Relaxed crystal structures

La2ZnSi (P21/m), relaxed in r2SCAN:
{"group": "P2_1/m", "cell": {"a": 6.169, "b": 4.18, "c": 8.824, "beta": 109.26}, "sites": [["La", "2e", 0.2085, 0.25, 0.4182], ["La", "2e", 0.7165, 0.25, 0.9379], ["Zn", "2e", 0.1706, 0.25, 0.7743], ["Si", "2e", 0.6425, 0.25, 0.292]]}

URu2Zn (P4/mmm), relaxed in r2SCAN:
{"group": "P4/mmm", "cell": {"a": 4.208, "c": 3.549}, "sites": [["U", "1a", 0, 0, 0], ["Ru", "2e", 0, 0.5, 0.5], ["Zn", "1c", 0.5, 0.5, 0]]}

GdRh2Zn (P4/mmm), relaxed in r2SCAN:
{"group": "P4/mmm", "cell": {"a": 4.284, "c": 3.594}, "sites": [["Gd", "1a", 0, 0, 0], ["Rh", "2e", 0, 0.5, 0.5], ["Zn", "1c", 0.5, 0.5, 0]]}

URu2Zn (P4/mmm), relaxed in PBEsol:
{"group": "P4/mmm", "cell": {"a": 4.172, "c": 3.54}, "sites": [["U", "1a", 0, 0, 0], ["Ru", "2e", 0, 0.5, 0.5], ["Zn", "1c", 0.5, 0.5, 0]]}

NpRu2Zn (P4/mmm), relaxed in r2SCAN:
{"group": "P4/mmm", "cell": {"a": 4.217, "c": 3.575}, "sites": [["Np", "1a", 0, 0, 0], ["Ru", "2e", 0, 0.5, 0.5], ["Zn", "1c", 0.5, 0.5, 0]]}

GdCu2Zn (P63/mmc), relaxed in r2SCAN:
{"group": "P6_3/mmc", "cell": {"a": 4.244, "c": 8.938}, "sites": [["Gd", "2c", "1/3", "2/3", 0.25], ["Cu", "4f", "1/3", "2/3", 0.564], ["Zn", "2a", 0, 0, 0]]}

GdZnSn2 (P4/nmm), relaxed in r2SCAN:
{"group": "P4/nmm", "origin": 2, "cell": {"a": 4.356, "c": 9.943}, "sites": [["Gd", "2c", 0.25, 0.25, 0.2481], ["Zn", "2a", 0.75, 0.25, 0], ["Sn", "2b", 0.75, 0.25, 0.5], ["Sn", "2c", 0.25, 0.25, 0.825]]}

NpZnGe2 (P4/mmm), relaxed in r2SCAN:
{"group": "P4/mmm", "cell": {"a": 4.354, "c": 4.043}, "sites": [["Np", "1a", 0, 0, 0], ["Zn", "1c", 0.5, 0.5, 0], ["Ge", "2e", 0, 0.5, 0.5]]}

PaZnGe2 (P4/mmm), relaxed in r2SCAN:
{"group": "P4/mmm", "cell": {"a": 4.363, "c": 4.037}, "sites": [["Pa", "1a", 0, 0, 0], ["Zn", "1c", 0.5, 0.5, 0], ["Ge", "2e", 0, 0.5, 0.5]]}

ScCu2Zn (P63/mmc), relaxed in r2SCAN:
{"group": "P6_3/mmc", "cell": {"a": 4.171, "c": 7.995}, "sites": [["Sc", "2c", "1/3", "2/3", 0.25], ["Cu", "4f", "1/3", "2/3", 0.5851], ["Zn", "2a", 0, 0, 0]]}
